Relaxed surfaces of BiGaO2 (P63/mmc)

Miller indices refer to the conventional cell with roughly a = 3.3 Å, c = 13.4 Å. A slab's termination, or an adsorbate's site, needn't be the most stable one. Unless it was free, the lattice is the bulk crystal's, which may come from another functional.

A (10-10) slab with NH3 added as an adsorbate (12 Bi, 12 Ga, 3 H, 1 N and 24 O atoms), relaxed in RPBE with the first 26 atoms held:
52
Lattice="6.4362 0 0 0 13.7392 0 0 0 21.8919" pbc="T T F"
Bi 0 10.304 5.798
Bi 3.218 10.304 5.798
O 0 7.907 6.225
O 3.218 7.907 6.225
O 0 12.701 6.225
O 3.218 12.701 6.225
Ga 1.609 7.126 7.096
Ga 4.827 7.126 7.096
Ga 1.609 13.482 7.096
Ga 4.827 13.482 7.096
Bi 0 3.435 7.589
Bi 3.218 3.435 7.589
O 0 0.971 7.86
O 3.218 0.971 7.86
O 0 5.899 7.86
O 3.218 5.899 7.86
Bi 1.609 10.304 8.84
Bi 4.827 10.304 8.84
O 1.609 7.923 8.896
O 4.827 7.923 8.896
O 1.609 12.686 8.896
O 4.827 12.686 8.896
Ga 0 0 9.696
Ga 3.218 0 9.696
Ga 0 6.87 9.696
Ga 3.218 6.87 9.696
O 1.664 1.074 10.516
O 4.882 1.062 10.507
Bi 4.835 3.425 10.456
O 1.617 5.847 10.549
O 4.837 5.794 10.455
Bi 1.613 3.481 10.558
O 3.243 7.826 11.52
O 6.391 7.827 11.527
O 3.072 12.733 11.49
O 6.268 12.717 11.478
Bi 3.205 10.398 11.785
Bi 6.278 10.407 11.791
Ga 4.865 6.618 12.233
Ga 5.14 0.336 12.336
Ga 1.923 0.355 12.34
Ga 1.648 6.768 12.356
O 0.326 0.985 13.198
O 3.562 0.997 13.203
O 0.005 5.816 13.168
O 3.35 5.803 13.174
Bi 3.475 3.521 13.617
Bi 0.054 3.576 13.626
N 1.659 7.878 14.235
H 1.655 8.901 14.207
H 0.836 7.548 14.743
H 2.496 7.554 14.724

A (10-10) slab (12 Bi, 12 Ga and 24 O atoms), relaxed in RPBE with the first 26 atoms held:
48
Lattice="6.4362 0 0 0 13.7392 0 0 0 21.8919" pbc="T T F"
Bi 0 10.304 5.798
Bi 3.218 10.304 5.798
O 0 7.907 6.225
O 3.218 7.907 6.225
O 0 12.701 6.225
O 3.218 12.701 6.225
Ga 1.609 7.126 7.096
Ga 4.827 7.126 7.096
Ga 1.609 13.482 7.096
Ga 4.827 13.482 7.096
Bi 0 3.435 7.589
Bi 3.218 3.435 7.589
O 0 0.971 7.86
O 3.218 0.971 7.86
O 0 5.899 7.86
O 3.218 5.899 7.86
Bi 1.609 10.304 8.84
Bi 4.827 10.304 8.84
O 1.609 7.923 8.896
O 4.827 7.923 8.896
O 1.609 12.686 8.896
O 4.827 12.686 8.896
Ga 0 0 9.696
Ga 3.218 0 9.696
Ga 0 6.87 9.696
Ga 3.218 6.87 9.696
O 1.663 1.064 10.514
O 4.883 1.07 10.505
Bi 1.606 3.438 10.527
Bi 4.838 3.439 10.489
O 1.619 5.816 10.501
O 4.836 5.816 10.488
O 3.192 7.84 11.53
O 6.397 7.838 11.521
O 3.064 12.731 11.496
O 6.261 12.717 11.477
Bi 3.173 10.39 11.805
Bi 6.279 10.398 11.789
Ga 5.159 0.347 12.336
Ga 1.937 0.358 12.35
Ga 1.684 6.647 12.281
Ga 4.887 6.664 12.267
O 0.342 1.008 13.191
O 3.579 1.014 13.194
O 3.331 5.846 13.171
O 0.087 5.877 13.191
Bi 3.495 3.527 13.602
Bi 0.091 3.607 13.665
